Relaxed structures from a DFT study of these cases:
- the reaction MoOCl4* + H2 → MoHOCl3* + HCl on amorphous Al2O3 with 7.2 OH per nm², carrying the product of MoCl5 → MoCl4* + Cl* (with one of the surface's O pulled off it and onto the Mo in the product's settled form, so that the unit has no bond to the surface)
- the reaction MoOCl4* + H2 → MoHCl4(OH)* on amorphous Al2O3 with 7.2 OH per nm², carrying the product of MoCl5 → MoCl4* + Cl* (with one of the surface's O pulled off it and onto the Mo in the product's settled form, so that the unit has no bond to the surface)
- H2 adsorbed on amorphous Al2O3 with 7.2 OH per nm², carrying the product of MoCl5 → MoCl4* + Cl* (with one of the surface's O pulled off it and onto the Mo in the product's settled form, so that the unit has no bond to the surface)

They can include metastable forms and reference structures, such as a clean host or a free molecule. Learned potentials proposed many of the starting structures, and made any amorphous part.

A slab (Al36Cl5H16MoO61, net moment 1 μB), relaxed in r2SCAN+rVV10 with the first 52 atoms held:
119
Lattice="10.3634 0 0 -0.0736 10.699 0 0 0 27.5" pbc="T T F"
H 0.559 4.656 6
H 9.607 0.713 6.198
H 5.632 10.403 6.731
O 0.467 5.129 6.828
O 9.748 10.666 6.761
H 9.216 6.821 7.071
O 5.081 10.394 7.52
H 5.85 3.325 7.611
H 1.074 0.032 7.696
O 8.667 6.339 7.703
O 9.895 2.857 7.856
O 7.309 9.059 7.923
O 7.394 1.112 8.008
O 5.21 2.731 8.013
O 2.407 3.369 8.13
Al 9.449 4.684 8.081
Al 1.776 5.05 8.104
O 2.843 6.349 8.106
Al 8.641 10.293 8.097
O 1.708 0.529 8.281
Al 1.059 2.227 8.485
Al 5.694 1.061 8.626
O 7.882 4.029 8.639
O 9.609 8.793 8.656
Al 8.473 2.212 8.85
Al 5.698 9.097 8.78
Al 8.071 7.672 8.858
O 3.776 9.044 9.201
Al 3.864 3.176 9.336
O 0.419 4.942 9.326
O 9.387 0.712 9.424
Al 3.141 7.388 9.432
O 4.031 1.361 9.509
O 6.329 7.542 9.528
Al 2.936 10.63 9.5
O 5.972 10.427 9.972
Al 6.879 4.149 10.114
O 0.801 2.328 10.245
O 5.134 4.168 10.174
Al 10.305 8.272 10.16
O 1.593 7.613 10.329
O 9.011 7.104 10.36
O 7.605 2.534 10.503
O 2.728 4.054 10.619
Al 0.226 0.58 10.739
O 4.096 6.629 10.674
Al 0.954 4.024 10.781
O 1.936 10.629 10.955
O 7.274 5.504 11.122
Al 5.875 6.843 11.183
O 9.971 9.604 11.252
Al 4.009 4.947 11.604
Al 5.88 10.111 11.637
Al 8.895 5.932 11.705
O 10.069 4.551 11.96
Al 8.008 1.802 12.088
Al 1.988 7.29 12.08
O 9.731 1.311 12.211
O 6.372 8.445 12.192
O 4.38 10.54 12.484
O 6.887 0.528 12.582
O 2.475 5.667 12.561
O 5.236 5.972 12.615
O 0.271 7.436 12.667
Al 2.544 10.401 12.687
O 4.485 3.593 12.801
Al 10.096 9.141 12.907
O 2.735 8.545 13.063
O 7.615 3.077 13.21
O 2.279 1.46 13.267
O 8.627 5.931 13.511
O 0.886 10.241 13.537
Al 0.384 1.221 13.723
Al 3.497 2.54 13.805
Al 6.002 3.335 13.793
Al 9.724 4.369 13.83
Al 7.077 8.508 13.867
Al 5.345 0.22 14.027
O 8.822 8.617 13.974
Al 2.267 5.449 14.298
Al 5.143 6.16 14.318
O 0.162 2.869 14.401
O 5.063 1.899 14.467
O 0.563 5.522 14.549
Al 9.959 7.054 14.464
O 2.602 3.767 14.761
O 6.504 7.153 14.804
O 6.6 9.973 14.794
H 1.69 3.386 14.916
O 6.048 4.728 14.892
O 3.514 6.591 14.864
O 3.886 9.982 14.887
O 9.392 0.808 14.962
Al 2.83 8.365 14.957
Al 7.64 5.637 15.09
O 0.977 8.038 15.173
O 8.65 4.182 15.361
Al 9.101 2.505 15.624
Al 8.016 0.01 15.692
H 3.809 10.221 15.827
O 8.87 6.716 15.939
H 0.94 8.182 16.134
O 2.738 1.538 16.239
O 7.531 1.672 16.203
H 8.596 7.495 16.446
O 2.777 8.546 16.705
H 6.81 2.008 16.76
O 9.965 2.478 17.274
H 3.486 8.668 17.334
Cl 8.46 9.514 17.385
H 0.304 3.123 17.55
Cl 5.126 3.287 17.641
H 10.195 1.652 17.735
Mo 3.242 1.887 17.787
Cl 4.779 0.148 18.154
Cl 2.051 3.916 18.206
Cl 1.66 0.774 19.088
H 4.187 2.716 20.319
H 3.81 2.11 20.541

A slab (Al36Cl5H16MoO61, net moment 1 μB), relaxed in r2SCAN+rVV10 with the first 52 atoms held:
119
Lattice="10.3634 0 0 -0.0736 10.699 0 0 0 27.5" pbc="T T F"
H 0.559 4.656 6
H 9.607 0.713 6.198
H 5.632 10.403 6.731
O 0.467 5.129 6.828
O 9.748 10.666 6.761
H 9.216 6.821 7.071
O 5.081 10.394 7.52
H 5.85 3.325 7.611
H 1.074 0.032 7.696
O 8.667 6.339 7.703
O 9.895 2.857 7.856
O 7.309 9.059 7.923
O 7.394 1.112 8.008
O 5.21 2.731 8.013
O 2.407 3.369 8.13
Al 9.449 4.684 8.081
Al 1.776 5.05 8.104
O 2.843 6.349 8.106
Al 8.641 10.293 8.097
O 1.708 0.529 8.281
Al 1.059 2.227 8.485
Al 5.694 1.061 8.626
O 7.882 4.029 8.639
O 9.609 8.793 8.656
Al 8.473 2.212 8.85
Al 5.698 9.097 8.78
Al 8.071 7.672 8.858
O 3.776 9.044 9.201
Al 3.864 3.176 9.336
O 0.419 4.942 9.326
O 9.387 0.712 9.424
Al 3.141 7.388 9.432
O 4.031 1.361 9.509
O 6.329 7.542 9.528
Al 2.936 10.63 9.5
O 5.972 10.427 9.972
Al 6.879 4.149 10.114
O 0.801 2.328 10.245
O 5.134 4.168 10.174
Al 10.305 8.272 10.16
O 1.593 7.613 10.329
O 9.011 7.104 10.36
O 7.605 2.534 10.503
O 2.728 4.054 10.619
Al 0.226 0.58 10.739
O 4.096 6.629 10.674
Al 0.954 4.024 10.781
O 1.936 10.629 10.955
O 7.274 5.504 11.122
Al 5.875 6.843 11.183
O 9.971 9.604 11.252
Al 4.009 4.947 11.604
Al 5.879 10.112 11.637
Al 8.896 5.932 11.705
O 10.069 4.55 11.961
Al 8.007 1.801 12.088
Al 1.986 7.289 12.079
O 9.731 1.313 12.21
O 6.37 8.446 12.193
O 4.38 10.542 12.485
O 6.886 0.529 12.583
O 2.476 5.667 12.562
O 5.236 5.972 12.615
O 0.269 7.433 12.664
Al 2.543 10.4 12.686
O 4.486 3.591 12.798
Al 10.097 9.14 12.907
O 2.732 8.544 13.063
O 7.615 3.076 13.212
O 2.278 1.46 13.261
O 8.626 5.929 13.511
O 0.886 10.241 13.537
Al 0.384 1.222 13.722
Al 3.496 2.538 13.799
Al 6.002 3.335 13.793
Al 9.723 4.367 13.83
Al 7.076 8.507 13.867
Al 5.343 0.219 14.03
O 8.82 8.616 13.972
Al 2.266 5.449 14.299
Al 5.141 6.161 14.318
O 0.164 2.868 14.406
O 5.061 1.898 14.469
O 0.563 5.521 14.548
Al 9.956 7.051 14.462
O 2.605 3.767 14.756
O 6.503 7.153 14.805
O 6.601 9.972 14.796
H 1.694 3.387 14.916
O 6.045 4.727 14.894
O 3.512 6.593 14.866
O 3.886 9.977 14.887
O 9.386 0.81 14.953
Al 2.825 8.366 14.957
Al 7.638 5.635 15.09
O 0.971 8.037 15.168
O 8.649 4.18 15.361
Al 9.102 2.504 15.625
Al 8.017 0.01 15.691
H 3.815 10.215 15.828
O 8.868 6.713 15.939
H 0.934 8.185 16.128
O 2.699 1.516 16.22
O 7.535 1.671 16.209
H 8.597 7.491 16.449
O 2.758 8.556 16.706
H 6.817 2.002 16.772
O 9.961 2.463 17.281
H 3.468 8.673 17.334
Cl 8.501 9.525 17.381
H 0.338 3.073 17.556
Mo 3.27 1.907 17.738
Cl 5.131 3.32 17.684
H 10.108 1.632 17.76
Cl 4.842 0.173 18.039
Cl 2.047 3.932 18.119
Cl 1.866 0.883 19.253
H 4.428 10.311 21.118
H 4.274 10.185 21.833

A slab (Al36Cl5H14MoO61, net moment 1 μB), relaxed in r2SCAN+rVV10 with the first 52 atoms held:
117
Lattice="10.3634 0 0 -0.0736 10.699 0 0 0 27.5" pbc="T T F"
H 0.559 4.656 6
H 9.607 0.713 6.198
H 5.632 10.403 6.731
O 0.467 5.129 6.828
O 9.748 10.666 6.761
H 9.216 6.821 7.071
O 5.081 10.394 7.52
H 5.85 3.325 7.611
H 1.074 0.032 7.696
O 8.667 6.339 7.703
O 9.895 2.857 7.856
O 7.309 9.059 7.923
O 7.394 1.112 8.008
O 5.21 2.731 8.013
O 2.407 3.369 8.13
Al 9.449 4.684 8.081
Al 1.776 5.05 8.104
O 2.843 6.349 8.106
Al 8.641 10.293 8.097
O 1.708 0.529 8.281
Al 1.059 2.227 8.485
Al 5.694 1.061 8.626
O 7.882 4.029 8.639
O 9.609 8.793 8.656
Al 8.473 2.212 8.85
Al 5.698 9.097 8.78
Al 8.071 7.672 8.858
O 3.776 9.044 9.201
Al 3.864 3.176 9.336
O 0.419 4.942 9.326
O 9.387 0.712 9.424
Al 3.141 7.388 9.432
O 4.031 1.361 9.509
O 6.329 7.542 9.528
Al 2.936 10.63 9.5
O 5.972 10.427 9.972
Al 6.879 4.149 10.114
O 0.801 2.328 10.245
O 5.134 4.168 10.174
Al 10.305 8.272 10.16
O 1.593 7.613 10.329
O 9.011 7.104 10.36
O 7.605 2.534 10.503
O 2.728 4.054 10.619
Al 0.226 0.58 10.739
O 4.096 6.629 10.674
Al 0.954 4.024 10.781
O 1.936 10.629 10.955
O 7.274 5.504 11.122
Al 5.875 6.843 11.183
O 9.971 9.604 11.252
Al 4.009 4.947 11.604
Al 5.876 10.111 11.634
Al 8.896 5.93 11.703
O 10.084 4.568 11.963
Al 8.003 1.803 12.092
Al 1.995 7.294 12.081
O 9.723 1.305 12.201
O 6.367 8.447 12.191
O 4.381 10.561 12.475
O 6.881 0.524 12.589
O 2.485 5.667 12.577
O 5.237 5.971 12.618
O 0.285 7.447 12.677
Al 2.551 10.42 12.684
O 4.467 3.59 12.795
Al 10.109 9.156 12.91
O 2.739 8.56 13.054
O 7.589 3.071 13.212
O 2.279 1.491 13.277
O 8.647 5.942 13.511
O 0.9 10.262 13.53
Al 0.388 1.246 13.712
Al 3.495 2.555 13.833
Al 5.986 3.353 13.793
Al 9.763 4.391 13.843
Al 7.083 8.517 13.861
Al 5.366 0.24 14.011
O 8.827 8.631 13.971
Al 2.287 5.479 14.314
Al 5.143 6.178 14.322
O 0.119 2.872 14.361
O 5.065 1.91 14.48
Al 9.967 7.069 14.463
O 0.59 5.541 14.576
O 6.514 7.162 14.799
O 6.603 9.975 14.799
O 9.397 0.797 14.945
O 2.843 3.877 14.877
O 6.043 4.742 14.901
O 3.522 6.65 14.871
Al 2.826 8.402 14.945
O 3.895 10.003 14.868
Al 7.646 5.645 15.083
O 0.974 8.069 15.168
O 8.653 4.2 15.36
Al 9.097 2.511 15.568
Al 8.029 0.007 15.68
H 2.415 3.65 15.721
H 3.808 10.237 15.807
O 8.876 6.73 15.937
H 0.933 8.226 16.126
O 7.537 1.672 16.18
O 2.787 1.493 16.279
H 8.601 7.509 16.443
O 2.753 8.639 16.699
H 6.832 2.005 16.755
O 9.941 2.457 17.249
H 3.478 8.658 17.322
Cl 8.513 9.539 17.387
H 0.327 3.052 17.507
H 10.074 1.619 17.713
Mo 3.354 1.884 17.802
Cl 5.193 3.306 17.784
Cl 2.075 3.955 17.962
Cl 4.885 0.149 18.135
Cl 1.953 1.003 19.389

A slab (Al36Cl4H15MoO61, net moment 1 μB), relaxed in r2SCAN+rVV10 with the first 52 atoms held:
117
Lattice="10.3634 0 0 -0.0736 10.699 0 0 0 27.5" pbc="T T F"
H 0.559 4.656 6
H 9.607 0.713 6.198
H 5.632 10.403 6.731
O 0.467 5.129 6.828
O 9.748 10.666 6.761
H 9.216 6.821 7.071
O 5.081 10.394 7.52
H 5.85 3.325 7.611
H 1.074 0.032 7.696
O 8.667 6.339 7.703
O 9.895 2.857 7.856
O 7.309 9.059 7.923
O 7.394 1.112 8.008
O 5.21 2.731 8.013
O 2.407 3.369 8.13
Al 9.449 4.684 8.081
Al 1.776 5.05 8.104
O 2.843 6.349 8.106
Al 8.641 10.293 8.097
O 1.708 0.529 8.281
Al 1.059 2.227 8.485
Al 5.694 1.061 8.626
O 7.882 4.029 8.639
O 9.609 8.793 8.656
Al 8.473 2.212 8.85
Al 5.698 9.097 8.78
Al 8.071 7.672 8.858
O 3.776 9.044 9.201
Al 3.864 3.176 9.336
O 0.419 4.942 9.326
O 9.387 0.712 9.424
Al 3.141 7.388 9.432
O 4.031 1.361 9.509
O 6.329 7.542 9.528
Al 2.936 10.63 9.5
O 5.972 10.427 9.972
Al 6.879 4.149 10.114
O 0.801 2.328 10.245
O 5.134 4.168 10.174
Al 10.305 8.272 10.16
O 1.593 7.613 10.329
O 9.011 7.104 10.36
O 7.605 2.534 10.503
O 2.728 4.054 10.619
Al 0.226 0.58 10.739
O 4.096 6.629 10.674
Al 0.954 4.024 10.781
O 1.936 10.629 10.955
O 7.274 5.504 11.122
Al 5.875 6.843 11.183
O 9.971 9.604 11.252
Al 4.009 4.947 11.604
Al 5.875 10.111 11.635
Al 8.896 5.934 11.704
O 10.067 4.552 11.958
Al 8.007 1.803 12.09
Al 1.99 7.297 12.077
O 9.728 1.306 12.218
O 6.372 8.449 12.197
O 4.38 10.548 12.488
O 6.879 0.532 12.581
O 2.472 5.673 12.551
O 5.239 5.97 12.614
O 0.273 7.433 12.661
Al 2.545 10.409 12.678
O 4.471 3.596 12.82
Al 10.106 9.141 12.908
O 2.736 8.553 13.061
O 2.28 1.47 13.247
O 7.613 3.075 13.218
O 8.627 5.93 13.511
O 0.893 10.245 13.535
Al 0.395 1.224 13.727
Al 3.491 2.534 13.839
Al 5.996 3.339 13.796
Al 9.72 4.373 13.824
Al 7.085 8.518 13.874
Al 5.373 0.223 14.02
O 8.83 8.613 13.971
Al 2.266 5.458 14.284
Al 5.146 6.164 14.316
O 0.157 2.875 14.387
O 5.072 1.895 14.473
Al 9.959 7.056 14.462
O 0.563 5.524 14.55
O 2.593 3.785 14.768
O 6.507 7.159 14.803
O 6.637 9.993 14.799
H 1.683 3.399 14.911
O 6.051 4.733 14.898
O 3.515 6.592 14.856
O 3.96 9.929 14.9
O 9.422 0.812 15.001
Al 2.839 8.366 14.955
Al 7.64 5.641 15.091
O 0.978 8.04 15.157
O 8.656 4.188 15.37
Al 9.113 2.511 15.625
Al 8.039 0.014 15.729
O 8.872 6.715 15.942
H 3.952 10.131 15.851
O 2.63 1.519 16.082
H 0.943 8.217 16.114
O 7.561 1.68 16.243
H 8.597 7.5 16.442
O 2.757 8.522 16.704
H 6.82 2.019 16.772
O 10.034 2.601 17.264
H 3.427 8.742 17.35
Cl 8.452 9.476 17.397
H 0.114 3.421 17.516
Cl 4.969 3.199 17.624
Mo 3.181 1.682 17.657
H 0.128 1.865 17.746
Cl 4.766 0.014 18.21
H 2.429 3.068 18.309
Cl 1.469 0.643 18.879

A slab (Al36Cl5H16MoO61, net moment 1 μB), relaxed in r2SCAN+rVV10 with the first 52 atoms held:
119
Lattice="10.3634 0 0 -0.0736 10.699 0 0 0 27.5" pbc="T T F"
H 0.559 4.656 6
H 9.607 0.713 6.198
H 5.632 10.403 6.731
O 0.467 5.129 6.828
O 9.748 10.666 6.761
H 9.216 6.821 7.071
O 5.081 10.394 7.52
H 5.85 3.325 7.611
H 1.074 0.032 7.696
O 8.667 6.339 7.703
O 9.895 2.857 7.856
O 7.309 9.059 7.923
O 7.394 1.112 8.008
O 5.21 2.731 8.013
O 2.407 3.369 8.13
Al 9.449 4.684 8.081
Al 1.776 5.05 8.104
O 2.843 6.349 8.106
Al 8.641 10.293 8.097
O 1.708 0.529 8.281
Al 1.059 2.227 8.485
Al 5.694 1.061 8.626
O 7.882 4.029 8.639
O 9.609 8.793 8.656
Al 8.473 2.212 8.85
Al 5.698 9.097 8.78
Al 8.071 7.672 8.858
O 3.776 9.044 9.201
Al 3.864 3.176 9.336
O 0.419 4.942 9.326
O 9.387 0.712 9.424
Al 3.141 7.388 9.432
O 4.031 1.361 9.509
O 6.329 7.542 9.528
Al 2.936 10.63 9.5
O 5.972 10.427 9.972
Al 6.879 4.149 10.114
O 0.801 2.328 10.245
O 5.134 4.168 10.174
Al 10.305 8.272 10.16
O 1.593 7.613 10.329
O 9.011 7.104 10.36
O 7.605 2.534 10.503
O 2.728 4.054 10.619
Al 0.226 0.58 10.739
O 4.096 6.629 10.674
Al 0.954 4.024 10.781
O 1.936 10.629 10.955
O 7.274 5.504 11.122
Al 5.875 6.843 11.183
O 9.971 9.604 11.252
Al 4.009 4.947 11.604
Al 5.879 10.112 11.637
Al 8.896 5.932 11.704
O 10.07 4.55 11.961
Al 8.007 1.801 12.088
Al 1.988 7.289 12.079
O 9.732 1.313 12.21
O 6.37 8.446 12.193
O 4.38 10.545 12.484
O 6.886 0.528 12.583
O 2.477 5.667 12.563
O 5.237 5.972 12.616
O 0.27 7.434 12.665
Al 2.543 10.4 12.686
O 4.486 3.591 12.798
Al 10.098 9.14 12.907
O 2.732 8.545 13.063
O 7.614 3.074 13.212
O 2.278 1.46 13.263
O 8.627 5.93 13.51
O 0.886 10.242 13.537
Al 0.385 1.222 13.722
Al 3.497 2.539 13.799
Al 6.001 3.336 13.793
Al 9.725 4.367 13.829
Al 7.077 8.509 13.866
Al 5.345 0.22 14.029
O 8.821 8.617 13.973
Al 2.267 5.449 14.301
Al 5.141 6.163 14.318
O 0.167 2.869 14.407
O 5.061 1.899 14.471
O 0.564 5.521 14.548
Al 9.957 7.05 14.461
O 2.607 3.766 14.759
O 6.504 7.154 14.804
O 6.603 9.974 14.796
O 9.385 0.812 14.95
H 1.694 3.385 14.915
O 6.044 4.729 14.894
O 3.513 6.595 14.867
O 3.888 9.977 14.886
Al 2.825 8.368 14.957
Al 7.638 5.635 15.087
O 0.972 8.037 15.167
O 8.647 4.179 15.355
Al 9.104 2.506 15.625
Al 8.02 0.009 15.69
H 3.819 10.217 15.826
O 8.869 6.711 15.938
H 0.934 8.188 16.127
O 2.695 1.507 16.236
O 7.543 1.668 16.219
H 8.598 7.49 16.448
O 2.755 8.561 16.706
H 6.827 1.995 16.787
O 9.96 2.484 17.28
H 3.464 8.689 17.335
Cl 8.503 9.515 17.377
H 0.36 3.066 17.55
Mo 3.281 1.902 17.748
Cl 5.141 3.315 17.693
H 10.008 1.688 17.828
Cl 4.856 0.166 18.034
Cl 2.056 3.929 18.121
Cl 1.905 0.896 19.296
H 7.987 1.178 19.425
H 8.068 1.907 19.544

A slab (Al36Cl5H14MoO61, net moment 1 μB), relaxed in r2SCAN+rVV10 with the first 52 atoms held:
117
Lattice="10.3634 0 0 -0.0736 10.699 0 0 0 27.5" pbc="T T F"
H 0.559 4.656 6
H 9.607 0.713 6.198
H 5.632 10.403 6.731
O 0.467 5.129 6.828
O 9.748 10.666 6.761
H 9.216 6.821 7.071
O 5.081 10.394 7.52
H 5.85 3.325 7.611
H 1.074 0.032 7.696
O 8.667 6.339 7.703
O 9.895 2.857 7.856
O 7.309 9.059 7.923
O 7.394 1.112 8.008
O 5.21 2.731 8.013
O 2.407 3.369 8.13
Al 9.449 4.684 8.081
Al 1.776 5.05 8.104
O 2.843 6.349 8.106
Al 8.641 10.293 8.097
O 1.708 0.529 8.281
Al 1.059 2.227 8.485
Al 5.694 1.061 8.626
O 7.882 4.029 8.639
O 9.609 8.793 8.656
Al 8.473 2.212 8.85
Al 5.698 9.097 8.78
Al 8.071 7.672 8.858
O 3.776 9.044 9.201
Al 3.864 3.176 9.336
O 0.419 4.942 9.326
O 9.387 0.712 9.424
Al 3.141 7.388 9.432
O 4.031 1.361 9.509
O 6.329 7.542 9.528
Al 2.936 10.63 9.5
O 5.972 10.427 9.972
Al 6.879 4.149 10.114
O 0.801 2.328 10.245
O 5.134 4.168 10.174
Al 10.305 8.272 10.16
O 1.593 7.613 10.329
O 9.011 7.104 10.36
O 7.605 2.534 10.503
O 2.728 4.054 10.619
Al 0.226 0.58 10.739
O 4.096 6.629 10.674
Al 0.954 4.024 10.781
O 1.936 10.629 10.955
O 7.274 5.504 11.122
Al 5.875 6.843 11.183
O 9.971 9.604 11.252
Al 4.009 4.947 11.604
Al 5.879 10.112 11.637
Al 8.897 5.932 11.705
O 10.069 4.55 11.961
Al 8.007 1.801 12.088
Al 1.987 7.289 12.079
O 9.731 1.312 12.21
O 6.37 8.446 12.193
O 4.38 10.543 12.484
O 6.885 0.529 12.583
O 2.476 5.667 12.561
O 5.237 5.972 12.615
O 0.269 7.433 12.664
Al 2.543 10.4 12.685
O 4.486 3.591 12.798
Al 10.098 9.139 12.907
O 2.732 8.545 13.062
O 7.615 3.076 13.212
O 2.278 1.46 13.261
O 8.626 5.929 13.511
O 0.886 10.241 13.537
Al 0.384 1.222 13.722
Al 3.497 2.538 13.799
Al 6.002 3.335 13.793
Al 9.723 4.367 13.83
Al 7.076 8.508 13.867
Al 5.345 0.22 14.028
O 8.821 8.615 13.972
Al 2.266 5.45 14.299
Al 5.141 6.162 14.318
O 0.164 2.868 14.405
O 5.061 1.899 14.47
O 0.562 5.521 14.548
Al 9.956 7.05 14.463
O 2.605 3.767 14.755
O 6.503 7.153 14.805
O 6.602 9.973 14.795
H 1.693 3.387 14.914
O 6.045 4.728 14.894
O 3.513 6.594 14.865
O 3.889 9.975 14.887
O 9.388 0.81 14.956
Al 2.826 8.367 14.956
Al 7.637 5.635 15.09
O 0.972 8.037 15.167
O 8.649 4.18 15.361
Al 9.103 2.505 15.626
Al 8.017 0.01 15.693
H 3.822 10.215 15.828
O 8.867 6.713 15.939
H 0.936 8.187 16.128
O 2.697 1.517 16.218
O 7.536 1.671 16.211
H 8.596 7.491 16.45
O 2.757 8.555 16.705
H 6.817 2.002 16.773
O 9.964 2.469 17.282
H 3.464 8.687 17.336
Cl 8.497 9.521 17.381
H 0.339 3.083 17.55
Mo 3.268 1.908 17.736
Cl 5.134 3.315 17.688
H 10.12 1.641 17.763
Cl 4.834 0.169 18.042
Cl 2.05 3.938 18.112
Cl 1.858 0.891 19.253

A slab (Al36Cl5H16MoO61, net moment 1 μB), relaxed in r2SCAN+rVV10 with the first 52 atoms held:
119
Lattice="10.3634 0 0 -0.0736 10.699 0 0 0 27.5" pbc="T T F"
H 0.559 4.656 6
H 9.607 0.713 6.198
H 5.632 10.403 6.731
O 0.467 5.129 6.828
O 9.748 10.666 6.761
H 9.216 6.821 7.071
O 5.081 10.394 7.52
H 5.85 3.325 7.611
H 1.074 0.032 7.696
O 8.667 6.339 7.703
O 9.895 2.857 7.856
O 7.309 9.059 7.923
O 7.394 1.112 8.008
O 5.21 2.731 8.013
O 2.407 3.369 8.13
Al 9.449 4.684 8.081
Al 1.776 5.05 8.104
O 2.843 6.349 8.106
Al 8.641 10.293 8.097
O 1.708 0.529 8.281
Al 1.059 2.227 8.485
Al 5.694 1.061 8.626
O 7.882 4.029 8.639
O 9.609 8.793 8.656
Al 8.473 2.212 8.85
Al 5.698 9.097 8.78
Al 8.071 7.672 8.858
O 3.776 9.044 9.201
Al 3.864 3.176 9.336
O 0.419 4.942 9.326
O 9.387 0.712 9.424
Al 3.141 7.388 9.432
O 4.031 1.361 9.509
O 6.329 7.542 9.528
Al 2.936 10.63 9.5
O 5.972 10.427 9.972
Al 6.879 4.149 10.114
O 0.801 2.328 10.245
O 5.134 4.168 10.174
Al 10.305 8.272 10.16
O 1.593 7.613 10.329
O 9.011 7.104 10.36
O 7.605 2.534 10.503
O 2.728 4.054 10.619
Al 0.226 0.58 10.739
O 4.096 6.629 10.674
Al 0.954 4.024 10.781
O 1.936 10.629 10.955
O 7.274 5.504 11.122
Al 5.875 6.843 11.183
O 9.971 9.604 11.252
Al 4.009 4.947 11.604
Al 5.874 10.108 11.633
Al 8.9 5.932 11.707
O 10.071 4.549 11.956
Al 8.003 1.805 12.089
Al 1.99 7.275 12.081
O 9.724 1.306 12.203
O 6.371 8.449 12.195
O 4.376 10.553 12.471
O 6.865 0.542 12.581
O 2.497 5.664 12.592
O 5.228 5.985 12.627
O 0.268 7.409 12.646
Al 2.548 10.397 12.674
O 4.5 3.592 12.785
Al 10.105 9.12 12.903
O 2.725 8.546 13.058
O 7.61 3.084 13.206
O 2.289 1.439 13.299
O 8.624 5.908 13.514
O 0.891 10.23 13.528
Al 0.374 1.207 13.715
Al 3.509 2.542 13.771
Al 6.004 3.338 13.806
Al 9.721 4.35 13.828
Al 7.083 8.506 13.873
Al 5.384 0.229 14.007
O 8.828 8.583 13.955
Al 2.273 5.443 14.333
Al 5.134 6.181 14.332
O 0.167 2.857 14.37
O 5.053 1.899 14.47
O 0.566 5.505 14.548
Al 9.943 7.026 14.452
O 2.633 3.744 14.778
O 6.508 7.154 14.813
O 6.642 9.983 14.784
O 9.406 0.788 14.949
O 6.03 4.733 14.905
O 3.5 6.63 14.916
Al 2.797 8.409 14.947
O 3.969 9.928 14.868
H 1.727 3.37 14.962
Al 7.638 5.617 15.1
O 0.955 8.021 15.142
O 8.653 4.159 15.368
Al 9.14 2.486 15.637
Al 8.039 0.007 15.72
H 4.027 10.137 15.822
O 8.869 6.693 15.938
H 0.879 8.231 16.088
O 7.569 1.671 16.211
H 8.603 7.476 16.446
O 2.604 8.85 16.685
H 6.862 1.991 16.798
H 2.312 0.148 17.013
O 2.144 1.11 17.164
H 0.527 1.663 17.152
O 10.147 2.329 17.175
H 3.285 8.747 17.353
Cl 8.541 9.459 17.354
H 0.28 3.111 17.528
Cl 5.05 0.051 17.73
Cl 5.315 3.231 17.798
Cl 2.113 3.833 17.996
Mo 3.537 1.832 18.313
H 3.468 2.915 19.547
Cl 3.181 0.673 20.226
